Relaxed point defects in Ba4SnO6 (R-3c)

Each is one defect in a periodic cell, named by the atoms that it adds and removes. Nearby atoms may have rearranged, and its site needn't be the most stable one. Unless it was free, the lattice is the bulk crystal's, which may come from another functional.

Sn in place of one O atom (Ba24O35Sn7, charge -4), loosely relaxed in r2SCAN:
66
Lattice="5.1851 8.9808 0 10.3702 0 0 0 0 -12.8423" pbc="T T T"
Sn 5.219 8.856 -12.724
Ba 11.659 3.236 -12.307
O 9.362 4.623 -12.07
O 12.181 5.81 -12.003
Ba 12.211 8.665 -12.003
O 9.769 7.496 -11.927
Ba 7.141 6.145 -11.757
Ba 5.075 2.782 -11.674
O 8.818 1.488 -11.462
O 4.568 7.124 -11.506
Sn 2.155 0.607 -11.074
Sn 10.453 5.954 -10.776
O 6.065 4.53 -9.752
Ba 3.367 5.665 -9.651
O 6.189 1.544 -9.563
O 3.617 3.068 -9.575
Ba 8.537 3.252 -9.646
O 11.134 4.34 -9.641
Ba 15.105 8.949 -9.57
O 8.775 6.076 -9.464
O 11.573 7.287 -9.477
Ba 9.332 8.722 -9.084
Sn 5.295 3.06 -8.448
Ba 1.882 2.518 -7.764
Ba 10.511 5.794 -7.568
O 9.678 1.581 -7.515
Ba 6.668 6.057 -7.531
O 14.505 7.577 -7.466
O 6.884 8.742 -7.474
Ba 7.126 0.267 -7.373
O 7.017 3.191 -7.235
O 4.332 4.531 -7.226
O 4.488 1.511 -7.126
Sn 5.198 8.965 -6.278
O 8.634 5.841 -5.662
O 11.075 7.524 -5.693
O 11.306 4.47 -5.605
Ba 8.981 2.976 -5.281
Ba 5.273 3.109 -5.29
Ba 13.726 6.221 -5.306
Ba 8.455 8.787 -5.298
O 8.616 0.216 -5.124
O 1.006 1.344 -5.059
O 5.848 7.381 -5.036
Sn 10.33 5.978 -4.416
Ba 6.508 0.036 -3.398
O 4.147 1.688 -3.437
Ba 1.902 3.284 -3.393
O 6.942 2.798 -3.31
O 4.574 4.66 -3.333
O 12.043 6.04 -3.286
Ba 7.086 5.745 -3.205
O 9.391 7.456 -3.211
O 9.542 4.541 -3.127
Ba 15.342 8.939 -2.969
Sn 5.196 3.028 -2.104
O 10.956 2.021 -1.704
O 13.06 8.223 -1.585
O 6.529 7.444 -1.368
Ba 3.279 0.292 -1.32
Ba 10.465 6.138 -1.207
O 5.784 1.379 -0.967
Ba 8.46 2.703 -1.021
O 3.462 3.253 -0.986
Ba 3.811 5.988 -1.035
O 6.221 4.316 -0.824

Sn in place of one O atom (Ba24O35Sn7, charge +3, atomic moments summing to 0.6 μB), loosely relaxed in r2SCAN:
66
Lattice="5.1851 8.9808 0 10.3702 0 0 0 0 -12.8423" pbc="T T T"
O 9.307 4.611 -11.975
O 11.933 5.899 -11.993
Ba 11.71 3.138 -11.891
Ba 4.985 2.719 -11.802
O 9.445 7.723 -11.836
Ba 6.9 5.78 -11.678
Ba 12.131 8.701 -11.689
Sn 7.767 8.845 -11.747
O 9.397 1.411 -11.569
O 4.4 7.463 -11.635
Sn 10.302 5.915 -10.659
O 5.757 4.46 -9.881
O 6.226 1.503 -9.732
O 3.435 2.557 -9.706
Ba 8.495 3.16 -9.575
Ba 13.642 5.696 -9.622
O 11.089 4.322 -9.549
O 8.624 6.063 -9.451
O 11.366 7.307 -9.494
Ba 15.517 8.945 -9.539
Ba 9.2 8.851 -9.013
Sn 5.181 2.964 -8.568
O 9.693 1.569 -7.575
O 14.518 7.599 -7.627
O 6.926 8.803 -7.605
Ba 1.908 2.696 -7.475
Ba 10.434 5.824 -7.473
Ba 6.632 5.973 -7.529
Ba 7.145 0.29 -7.37
O 6.95 3.221 -7.408
O 4.116 4.423 -7.437
O 4.574 1.49 -7.144
Sn 5.225 8.957 -6.367
O 8.662 5.747 -5.553
O 11.089 7.555 -5.586
O 11.417 4.568 -5.457
Ba 5.274 3.276 -5.402
Ba 13.667 6.255 -5.358
Ba 8.555 8.795 -5.419
Ba 8.981 2.98 -5.316
O 5.913 7.32 -5.226
O 8.715 0.157 -5.088
O 1.031 1.337 -5.069
Sn 10.37 6.021 -4.309
O 4.215 1.821 -3.631
O 6.947 2.939 -3.376
Ba 6.68 0.058 -3.322
Ba 12.172 3.331 -3.267
O 4.522 4.78 -3.32
Ba 7.125 5.701 -3.345
O 9.279 7.467 -3.201
Ba 5.266 8.797 -3.21
O 9.645 4.486 -3.012
O 12.018 6.248 -3.017
Sn 5.195 3.129 -2.205
Ba 3.359 0.503 -1.765
O 13.77 8.703 -1.33
O 10.959 1.532 -1.198
O 5.792 1.4 -1.086
Ba 8.441 2.812 -1.148
Ba 3.554 5.933 -1.071
Ba 10.17 6.193 -1.092
O 3.406 3.221 -1.038
O 6.165 4.394 -0.865
O 6.671 7.937 -0.499
Sn 10.087 0.04 -0.041

Sn in place of one O atom (Ba24O35Sn7, charge +1, atomic moments summing to 0.7 μB), loosely relaxed in r2SCAN:
66
Lattice="5.1851 8.9808 0 10.3702 0 0 0 0 -12.8423" pbc="T T T"
Sn 10.211 0.028 -12.768
O 9.287 4.552 -11.98
O 11.928 5.836 -12.023
Ba 11.711 3.122 -11.926
Sn 2.539 0.016 -11.776
Ba 4.994 2.7 -11.808
O 9.4 7.548 -11.78
Ba 6.916 5.873 -11.697
Ba 12.133 8.679 -11.727
O 9.132 1.392 -11.565
O 4.315 7.357 -11.564
Sn 10.271 5.905 -10.681
O 5.795 4.46 -9.87
O 6.185 1.487 -9.704
O 3.422 2.663 -9.691
Ba 13.629 5.669 -9.656
Ba 8.466 3.162 -9.608
O 11.065 4.298 -9.567
Ba 15.459 8.961 -9.552
O 11.381 7.277 -9.493
O 8.63 6.007 -9.385
Ba 9.191 8.819 -9.079
Sn 5.174 2.974 -8.567
O 14.518 7.605 -7.589
O 6.913 8.813 -7.601
O 9.695 1.587 -7.541
Ba 1.907 2.693 -7.484
Ba 10.464 5.807 -7.487
Ba 6.634 5.984 -7.532
Ba 7.141 0.295 -7.379
O 6.948 3.207 -7.394
O 4.129 4.446 -7.414
O 4.544 1.505 -7.152
Sn 5.227 8.969 -6.341
O 8.679 5.769 -5.559
O 11.121 7.562 -5.602
Ba 5.293 3.298 -5.4
O 11.437 4.574 -5.449
Ba 8.558 8.804 -5.43
Ba 8.988 2.995 -5.29
Ba 13.691 6.264 -5.344
O 5.927 7.336 -5.206
O 8.71 0.174 -5.074
O 1.05 1.346 -5.057
Sn 10.391 6.037 -4.315
O 4.243 1.845 -3.655
O 6.967 2.943 -3.378
Ba 6.697 0.056 -3.297
O 4.567 4.804 -3.327
Ba 7.138 5.74 -3.266
Ba 12.169 3.338 -3.235
O 9.348 7.493 -3.229
Ba 5.269 8.806 -3.134
O 9.651 4.515 -3.031
O 12.041 6.264 -3.011
Sn 5.21 3.131 -2.209
Ba 3.319 0.491 -1.801
O 10.921 1.649 -1.304
O 13.845 8.703 -1.243
O 5.801 1.386 -1.113
Ba 8.447 2.755 -1.087
O 3.428 3.246 -1.064
Ba 10.134 6.199 -1.081
Ba 3.605 5.962 -1.038
O 6.17 4.377 -0.854
O 6.693 7.773 -0.811

Sn in place of one O atom (Ba24O35Sn7, charge -1, atomic moments summing to 0.6 μB), loosely relaxed in r2SCAN:
66
Lattice="5.1851 8.9808 0 10.3702 0 0 0 0 -12.8423" pbc="T T T"
Ba 11.666 3.202 -12.09
O 9.308 4.585 -12.001
O 12.065 5.836 -12.009
Ba 5.014 2.735 -11.757
Ba 7.015 6.027 -11.751
O 9.648 7.524 -11.78
Ba 12.183 8.687 -11.767
O 9.154 1.397 -11.627
O 4.393 7.297 -11.62
Sn 2.324 0.335 -11.361
Sn 10.375 5.931 -10.693
O 5.967 4.518 -9.836
O 6.228 1.524 -9.672
Ba 8.515 3.194 -9.662
Ba 3.34 5.649 -9.678
O 3.553 2.929 -9.638
O 11.121 4.299 -9.602
Ba 15.293 8.914 -9.596
O 8.734 6.004 -9.37
O 11.521 7.255 -9.427
Ba 9.282 8.725 -9.028
Sn 5.266 3.03 -8.525
O 9.7 1.601 -7.58
Ba 1.927 2.61 -7.631
O 6.902 8.782 -7.581
Ba 10.528 5.763 -7.489
Ba 6.675 6.008 -7.527
O 14.518 7.58 -7.544
Ba 7.139 0.262 -7.399
O 7.004 3.207 -7.329
O 4.255 4.492 -7.314
O 4.527 1.508 -7.166
Sn 5.215 8.978 -6.372
O 8.681 5.788 -5.569
O 11.077 7.561 -5.596
Ba 5.28 3.143 -5.351
O 11.429 4.562 -5.442
Ba 8.504 8.771 -5.359
Ba 8.982 3.004 -5.318
Ba 13.713 6.237 -5.344
O 8.627 0.214 -5.177
O 5.898 7.37 -5.162
O 1.036 1.382 -5.129
Sn 10.373 6.02 -4.307
O 4.182 1.691 -3.522
O 4.533 4.662 -3.363
Ba 6.618 0.03 -3.261
O 6.945 2.824 -3.349
Ba 12.21 3.297 -3.262
Ba 7.058 5.736 -3.22
O 9.342 7.459 -3.163
Ba 15.454 8.94 -3.196
O 12.07 6.255 -3.052
O 9.648 4.501 -3.034
Sn 5.18 3.023 -2.162
Ba 3.176 0.345 -1.542
O 10.943 1.689 -1.436
O 6.169 7.491 -1.339
O 13.779 8.767 -1.197
Ba 8.447 2.726 -1.066
Ba 3.737 5.986 -1.078
Ba 10.27 6.163 -1.074
O 5.769 1.319 -1.04
O 3.421 3.224 -1.037
O 6.173 4.311 -0.855
Sn 15.505 8.949 0.001

Sn in place of one O atom (Ba24O35Sn7, charge -3, atomic moments summing to 0.6 μB), loosely relaxed in r2SCAN:
66
Lattice="5.1851 8.9808 0 10.3702 0 0 0 0 -12.8423" pbc="T T T"
Sn 5.242 8.795 -12.756
Ba 11.682 3.174 -12.185
O 9.363 4.576 -12.059
O 12.119 5.799 -12.014
O 9.674 7.491 -11.895
Ba 12.201 8.67 -11.937
Ba 7.104 6.043 -11.773
Ba 5.049 2.763 -11.691
O 4.55 7.151 -11.531
O 8.92 1.436 -11.371
Sn 2.4 0.414 -11.257
Sn 10.403 5.937 -10.76
O 6.005 4.529 -9.767
Ba 3.347 5.668 -9.664
O 6.141 1.532 -9.574
O 3.55 3.039 -9.589
Ba 8.505 3.228 -9.608
O 11.111 4.311 -9.632
Ba 15.294 8.934 -9.567
O 11.538 7.27 -9.487
O 8.741 6.05 -9.443
Ba 9.324 8.714 -8.968
Sn 5.25 3.058 -8.464
Ba 1.895 2.592 -7.651
Ba 10.506 5.785 -7.561
O 9.697 1.594 -7.539
Ba 6.662 6.036 -7.521
O 14.516 7.595 -7.504
O 6.895 8.768 -7.514
Ba 7.158 0.28 -7.394
O 6.996 3.197 -7.265
O 4.283 4.528 -7.245
O 4.472 1.539 -7.107
Sn 5.208 8.979 -6.295
O 8.641 5.839 -5.659
O 11.073 7.542 -5.696
O 11.34 4.502 -5.586
Ba 8.985 2.992 -5.275
Ba 5.295 3.145 -5.295
Ba 13.72 6.248 -5.316
Ba 8.469 8.796 -5.312
O 8.63 0.225 -5.137
O 1.021 1.367 -5.081
O 5.86 7.398 -5.063
Sn 10.338 6.004 -4.409
O 4.166 1.719 -3.482
Ba 6.532 0.036 -3.364
Ba 12.28 3.33 -3.376
O 6.956 2.804 -3.301
O 4.578 4.677 -3.325
Ba 7.081 5.739 -3.204
O 12.042 6.109 -3.242
O 9.375 7.47 -3.213
O 9.557 4.552 -3.138
Ba 10.186 0.005 -3.001
Sn 5.204 3.033 -2.105
O 10.982 2.067 -1.676
Ba 3.231 0.333 -1.489
O 13.177 8.348 -1.534
O 6.452 7.422 -1.352
Ba 10.386 6.127 -1.187
Ba 3.757 5.989 -1.074
O 5.738 1.352 -0.983
Ba 8.477 2.643 -1.003
O 3.456 3.264 -0.992
O 6.236 4.291 -0.808

Sn in place of one Ba atom (Ba23O36Sn7, charge +2), loosely relaxed in r2SCAN:
66
Lattice="5.1851 8.9808 0 10.3702 0 0 0 0 -12.8423" pbc="T T T"
Sn 0.001 -0.001 -12.681
O 9.371 4.547 -11.948
O 12.121 5.842 -11.947
O 9.624 7.576 -11.947
Ba 5.188 2.99 -11.781
Ba 11.819 3.021 -11.684
Ba 7.083 6.216 -11.683
Ba 12.207 8.73 -11.69
O 1.533 0.202 -11.151
O 4.593 7.551 -11.15
O 9.431 1.223 -11.147
Sn 10.37 5.989 -10.706
O 6.193 1.593 -9.803
O 3.468 2.82 -9.805
O 5.892 4.568 -9.805
Ba 3.757 0.007 -9.646
Ba 8.49 3.256 -9.646
Ba 13.67 5.727 -9.634
Sn 5.188 8.974 -9.639
O 11.074 4.416 -9.479
O 8.658 6.162 -9.477
O 11.378 7.387 -9.479
Sn 5.184 2.994 -8.583
O 9.779 1.424 -8.131
O 14.615 7.75 -8.121
O 6.72 8.781 -8.123
Ba 7.032 0.254 -7.596
Ba 1.894 2.775 -7.596
Ba 6.635 5.957 -7.596
Ba 10.373 5.986 -7.495
O 4.439 1.406 -7.338
O 6.934 3.138 -7.342
O 4.186 4.432 -7.337
Sn 5.185 8.979 -6.595
O 11.408 4.589 -5.498
O 8.637 5.787 -5.499
O 11.059 7.588 -5.497
O 8.687 0.193 -5.381
O 1.004 1.368 -5.386
Ba 5.188 2.996 -5.371
Ba 8.939 3.022 -5.372
Ba 13.663 6.235 -5.37
O 5.863 7.427 -5.382
Ba 8.499 8.711 -5.366
Sn 10.369 5.987 -4.284
O 4.144 1.571 -3.376
O 6.939 2.8 -3.374
O 4.477 4.608 -3.376
Ba 1.899 3.273 -3.222
Ba 7.068 5.715 -3.225
Ba 5.19 8.978 -3.217
Ba 11.774 8.973 -3.218
O 9.662 4.371 -3.062
O 12.124 6.179 -3.065
O 9.326 7.406 -3.063
Sn 5.185 2.995 -2.156
Ba 3.324 0.27 -1.075
O 11.045 1.554 -1.053
Ba 8.467 2.743 -1.066
Ba 3.761 5.976 -1.077
Ba 10.372 5.992 -1.07
O 6.192 7.617 -1.052
O 13.871 8.791 -1.052
O 5.875 1.396 -0.94
O 3.457 3.197 -0.939
O 6.225 4.394 -0.94

One interstitial K atom (Ba24KO36Sn6, charge +1), loosely relaxed in r2SCAN:
67
Lattice="5.1851 8.9808 0 10.3702 0 0 0 0 -12.8423" pbc="T T T"
Sn 15.535 8.948 -12.815
O 9.361 4.648 -12.034
O 12.039 5.796 -11.996
Ba 5.14 2.981 -11.789
O 9.65 7.685 -11.79
Ba 7.036 6.231 -11.747
Ba 12.238 8.738 -11.746
O 9.335 1.373 -11.563
O 4.454 7.341 -11.632
O 1.693 0.133 -11.541
Ba 11.748 2.763 -11.311
Sn 10.37 5.984 -10.728
O 6.209 1.597 -9.802
O 3.445 2.76 -9.756
O 5.851 4.576 -9.803
Ba 8.458 3.255 -9.631
Ba 13.653 5.708 -9.635
Ba 8.941 8.94 -9.576
Ba 15.473 8.871 -9.599
O 11.059 4.385 -9.459
O 8.646 6.121 -9.485
O 11.438 7.354 -9.475
Sn 5.192 2.981 -8.566
O 9.689 1.574 -7.659
O 6.89 8.759 -7.672
O 14.495 7.541 -7.604
Ba 7.074 0.244 -7.5
Ba 1.884 2.719 -7.499
Ba 6.616 5.968 -7.481
Ba 10.375 5.979 -7.499
O 6.958 3.187 -7.383
O 4.52 1.403 -7.311
O 4.161 4.368 -7.323
Sn 5.186 8.966 -6.418
O 11.403 4.582 -5.539
O 8.649 5.744 -5.523
O 11.109 7.545 -5.509
Ba 5.324 3.01 -5.385
Ba 13.686 6.274 -5.36
Ba 8.518 8.695 -5.411
Ba 8.956 3.001 -5.346
O 8.66 0.211 -5.181
O 1.064 1.391 -5.23
O 5.873 7.393 -5.182
Sn 10.367 5.983 -4.268
Ba 2.099 3.187 -3.672
O 4.216 1.592 -3.444
O 4.507 4.576 -3.42
O 6.962 2.802 -3.346
Ba 0.026 0.027 -3.192
Ba 6.633 0.012 -3.241
Ba 7.048 5.739 -3.242
O 9.256 7.456 -3.202
O 9.693 4.445 -3
O 12.031 6.185 -2.965
Sn 5.211 2.993 -2.169
O 6.24 7.577 -1.21
O 13.834 8.789 -1.223
Ba 3.2 0.435 -1.075
O 11.084 1.55 -1.148
K 11.489 4.018 -1.074
Ba 3.762 6.028 -1.102
Ba 10.078 6.503 -1.077
Ba 8.443 2.738 -1.04
O 3.473 3.149 -0.99
O 5.864 1.379 -0.929
O 6.201 4.382 -0.915
